Relaxed crystal structures

ScCu (Pm-3m), relaxed in PBE:
{"group": "Pm-3m", "cell": {"a": 3.259}, "sites": [["Sc", "1a", 0, 0, 0], ["Cu", "1b", 0.5, 0.5, 0.5]]}

ScCuSn (P63mc), relaxed in PBE:
{"group": "P6_3mc", "cell": {"a": 4.418, "c": 6.888}, "sites": [["Sc", "2a", 0, 0, 0], ["Cu", "2b", "1/3", "2/3", 0.3313], ["Sn", "2b", "1/3", "2/3", 0.7317]]}

ScCuGe (P-62m), relaxed in PBE:
{"group": "P-62m", "cell": {"a": 6.541, "c": 3.988}, "sites": [["Sc", "3g", 0.5719, 0, 0.5], ["Cu", "3f", 0.2434, 0, 0], ["Ge", "2c", "1/3", "2/3", 0], ["Ge", "1b", 0, 0, 0.5]]}

ScCuSn (F-43m), relaxed in PBE:
{"group": "F-43m", "cell": {"a": 6.24}, "sites": [["Sc", "4b", 0.5, 0.5, 0.5], ["Cu", "4c", 0.25, 0.25, 0.25], ["Sn", "4a", 0, 0, 0]]}

Sc3Cu4Sn4 (P-43m), relaxed in PBE:
{"group": "P-43m", "cell": {"a": 6.211}, "sites": [["Sc", "3c", 0, 0.5, 0.5], ["Cu", "4e", 0.2469, 0.2469, 0.2469], ["Sn", "1b", 0.5, 0.5, 0.5], ["Sn", "3d", 0.5, 0, 0]]}

ScCu2Al (Fm-3m), relaxed in PBE:
{"group": "Fm-3m", "cell": {"a": 6.212}, "sites": [["Sc", "4a", 0, 0, 0], ["Al", "4b", 0.5, 0.5, 0.5], ["Cu", "8c", 0.25, 0.25, 0.25]]}

ScCuZn2 (Fm-3m), relaxed in PBE:
{"group": "Fm-3m", "cell": {"a": 6.27}, "sites": [["Sc", "4a", 0, 0, 0], ["Cu", "4b", 0.5, 0.5, 0.5], ["Zn", "8c", 0.25, 0.25, 0.25]]}

ScCuSn (R3m), relaxed in PBE:
{"group": "R3m", "cell": {"a": 4.41, "c": 31.706}, "sites": [["Sn", "3a", 0, 0, 0], ["Sn", "3a", 0, 0, 0.7792], ["Sn", "3a", 0, 0, 0.2215], ["Cu", "3a", 0, 0, 0.6948], ["Cu", "3a", 0, 0, 0.1347], ["Cu", "3a", 0, 0, 0.9118], ["Sc", "3a", 0, 0, 0.3927], ["Sc", "3a", 0, 0, 0.5036], ["Sc", "3a", 0, 0, 0.6113]]}

Sc2Cu (I4/mmm), relaxed in PBE:
{"group": "I4/mmm", "cell": {"a": 3.235, "c": 11.497}, "sites": [["Cu", "2a", 0, 0, 0], ["Sc", "4e", 0, 0, 0.3582]]}

ScCuSb (P63mc), relaxed in PBE:
{"group": "P6_3mc", "cell": {"a": 4.466, "c": 6.684}, "sites": [["Sc", "2a", 0, 0, 0], ["Cu", "2b", "1/3", "2/3", 0.3129], ["Sb", "2b", "1/3", "2/3", 0.7434]]}
